Relaxed structures from a DFT study of the aqueous cleavage of the Nb-O bond of NbO(OH)2-ONbO(OH)2 (a cluster model of Nb2O5) by HF with H3O⁺; 3 further explicit waters, its parts already together

They can include metastable forms and fragments. Learned potentials proposed many of the starting structures.

The reactants' complex (1 F, 14 H, 2 Nb and 11 O atoms, charge +1, singlet), relaxed in B3LYP-D4 in a continuum of water:
28
pbc="F F F"
O 1.831 1.865 0.18
Nb 0.391 1.678 -1.724
O -0.418 1.392 -3.226
O 0.146 3.579 -1.524
O -0.863 0.972 -0.445
Nb -1.159 0.016 1.171
O -2.662 0.587 1.778
O 1.489 -0.166 -1.733
O -1.539 -1.682 -0.027
F 0.077 -2.137 -1.769
O -2.184 -3.743 1.644
O 2.381 2.256 -2.607
O -0.788 -1.671 2.556
O 0.268 0.856 2.185
H 2.826 1.607 -3.179
H 0.577 4.065 -0.802
H 2.155 -0.273 -1.035
H -1.842 -2.523 0.395
H -0.848 -1.908 -0.796
H -1.774 -4.62 1.576
H -3.104 -3.901 1.914
H 2.274 2.71 0.349
H 0.901 -1.041 -1.761
H 2.411 3.107 -3.075
H -1.305 -2.511 2.432
H -0.721 -1.484 3.507
H 1.375 1.606 1.018
H 0.105 1.363 2.997

The products' complex (1 F, 14 H, 2 Nb and 11 O atoms, charge +1, singlet), relaxed in B3LYP-D4 in a continuum of water:
28
pbc="F F F"
O -1.624 2.543 -1.065
Nb 0.55 1.644 -0.791
O 1.992 0.738 -0.439
O -0.491 1.154 1.137
O -0.556 -0.139 -1.273
Nb 0.728 -2.615 1.409
O 1.969 -3.538 2.548
O 0.752 2.115 -2.645
O 2.551 -1.469 0.891
F -0.619 -3.996 1.526
O -3.181 0.287 -0.913
O 0.937 3.325 0.064
O 0.48 -2.426 -0.522
O -0.066 -1.282 2.188
H -3.829 0.027 -1.587
H -0.362 0.246 1.525
H 1.466 1.758 -3.197
H 3.17 -1.271 1.612
H -0.175 -1.03 -1.005
H -3.58 0.049 -0.06
H -1.54 -0.153 -1.148
H -2.355 1.882 -1.031
H 2.143 -3.261 3.463
H 0.27 4.026 0.144
H 1.065 -2.832 -1.182
H 2.408 -0.622 0.375
H -1.755 3.05 -1.883
H -0.352 1.79 1.857

An intermediate (1 F, 14 H, 2 Nb and 11 O atoms, charge +1, singlet), relaxed in B3LYP-D4 in a continuum of water:
28
pbc="F F F"
O 1.368 0.09 1.196
Nb -0.726 0.642 0.984
O -0.749 1.815 2.25
O -2.604 0.439 0.481
O -0.198 1.622 -0.566
Nb -0.107 1.474 -2.49
O 1.496 2.493 -2.733
O -1.001 -1.003 2.469
O -2.31 1.219 -2.124
F -0.935 2.139 -4.119
O 1.443 -1.286 3.549
O -0.594 -1.366 -0.351
O 2.59 -0.769 -0.972
O 0.36 -0.179 -2.758
H -1.445 -1.82 -0.458
H -3.3 0.882 0.992
H -1.323 -1.856 2.13
H -2.921 0.913 -2.813
H 2.368 2.116 -2.93
H 1.831 -2.17 3.647
H -2.618 0.875 -1.247
H 1.62 -0.425 2.001
H 1.668 -0.809 4.364
H -0.287 -1.169 -1.261
H -0.189 -1.205 3.008
H 2.784 -1.719 -0.961
H 1.851 -0.289 0.396
H 1.928 -0.653 -1.683

An intermediate (1 F, 14 H, 2 Nb and 11 O atoms, charge +1, singlet), relaxed in B3LYP-D4 in a continuum of water:
28
pbc="F F F"
O -2.05 -1.403 0.17
Nb -0.095 -1.878 -0.771
O -0.762 -2.411 -2.265
O 1.8 -1.749 -1.221
O -0.2 0.257 -1.112
Nb -1.12 2.008 -0.491
O -1.221 2.764 -2.034
O -0.158 -3.464 0.327
O 1.023 2.476 -0.108
F -1.369 3.558 0.636
O 2.686 0.425 0.203
O 0.73 -1.017 1.37
O -0.899 1.088 1.692
O -2.841 1.119 -0.319
H 0.902 -1.672 2.064
H 2.09 -1.896 -2.135
H -0.632 -4.257 0.029
H 1.681 1.727 0.002
H 0.363 0.43 -1.887
H 2.586 -0.294 -0.466
H 3.636 0.551 0.347
H -2.472 -0.512 0.026
H 1.229 3.142 0.568
H 1.569 -0.513 1.227
H -0.339 0.272 1.711
H -0.526 1.682 2.362
H -2.127 -1.601 1.118
H -3.486 1.168 -1.044

An intermediate (1 F, 14 H, 2 Nb and 11 O atoms, charge +1, singlet), relaxed in B3LYP-D4 in a continuum of water:
28
pbc="F F F"
O 0.229 -2.155 0.249
Nb 0.929 -1.437 -1.711
O 1.785 -2.832 -2.246
O -0.837 -1.833 -2.377
O -0.154 0.579 -0.678
Nb 0.316 1.62 1.582
O 0.524 2.339 3.129
O 2.512 -0.795 -0.34
O 2.141 1.475 0.89
F -0.161 3.133 0.445
O -2.798 0.214 -0.412
O 1.504 -0.02 -2.887
O -1.944 1.631 1.74
O 0.099 -0.297 2.017
H 2.247 -0.147 -3.498
H -1.612 -1.291 -2.156
H 2.809 -1.438 0.324
H 2.905 1.828 1.373
H -1.135 0.41 -0.674
H -3.132 -0.68 -0.234
H -0.024 1.292 -1.327
H 0.156 -1.457 0.987
H 2.42 0.093 0.13
H -3.413 0.603 -1.055
H -2.285 1.241 2.562
H -2.397 1.146 1.002
H -0.609 -2.645 0.234
H -0.075 -0.578 2.929
